Relaxed structures: Rb3K2CuAsP

The As and P atoms of Rb3K2CuAsP were arranged in different patterns on the sites that they share. All patterns used one cell of 16 atoms with 4 of these sites, and the atoms and the lattice relaxed.

Rb3K2CuAsP (R-3m), R-3m order with 100% unlike pairs, relaxed in PBEsol:
{"group": "R-3m", "cell": {"a": 5.734, "c": 52.195}, "sites": [["As", "6c", 0, 0, 0.2074], ["Cu", "6c", 0, 0, 0.2521], ["K", "6c", 0, 0, 0.1419], ["K", "6c", 0, 0, 0.3578], ["P", "6c", 0, 0, 0.2943], ["Rb", "3a", 0, 0, 0], ["Rb", "3b", 0, 0, 0.5], ["Rb", "6c", 0, 0, 0.0683], ["Rb", "6c", 0, 0, 0.4307]]}

Rb3K2CuAsP (R-3m), R-3m order with 100% unlike pairs, relaxed in r2SCAN:
{"group": "R-3m", "cell": {"a": 5.789, "c": 52.528}, "sites": [["As", "6c", 0, 0, 0.2075], ["Cu", "6c", 0, 0, 0.2521], ["K", "6c", 0, 0, 0.1422], ["K", "6c", 0, 0, 0.3576], ["P", "6c", 0, 0, 0.2941], ["Rb", "3a", 0, 0, 0], ["Rb", "3b", 0, 0, 0.5], ["Rb", "6c", 0, 0, 0.0688], ["Rb", "6c", 0, 0, 0.4303]]}

Rb3K2CuAsP (R-3m), R-3m order with 0% unlike pairs, relaxed in HSE06:
{"group": "R-3m", "cell": {"a": 5.815, "c": 53.087}, "sites": [["As", "6c", 0, 0, 0.0442], ["Cu", "3a", 0, 0, 0], ["Cu", "3b", 0, 0, 0.5], ["K", "6c", 0, 0, 0.1092], ["K", "6c", 0, 0, 0.3937], ["P", "6c", 0, 0, 0.4576], ["Rb", "6c", 0, 0, 0.1817], ["Rb", "6c", 0, 0, 0.2496], ["Rb", "6c", 0, 0, 0.3185]]}

Rb3K2CuAsP (R-3m), R-3m order with 0% unlike pairs, relaxed in PBEsol:
{"group": "R-3m", "cell": {"a": 5.733, "c": 52.196}, "sites": [["As", "6c", 0, 0, 0.4557], ["Cu", "3a", 0, 0, 0], ["Cu", "3b", 0, 0, 0.5], ["K", "6c", 0, 0, 0.1064], ["K", "6c", 0, 0, 0.3905], ["P", "6c", 0, 0, 0.0425], ["Rb", "6c", 0, 0, 0.181], ["Rb", "6c", 0, 0, 0.2503], ["Rb", "6c", 0, 0, 0.3185]]}

Rb3K2CuAsP (R-3m), R-3m order with 0% unlike pairs, relaxed in r2SCAN:
{"group": "R-3m", "cell": {"a": 5.789, "c": 52.532}, "sites": [["As", "6c", 0, 0, 0.0442], ["Cu", "3a", 0, 0, 0], ["Cu", "3b", 0, 0, 0.5], ["K", "6c", 0, 0, 0.1092], ["K", "6c", 0, 0, 0.3938], ["P", "6c", 0, 0, 0.4576], ["Rb", "6c", 0, 0, 0.181], ["Rb", "6c", 0, 0, 0.2496], ["Rb", "6c", 0, 0, 0.3194]]}
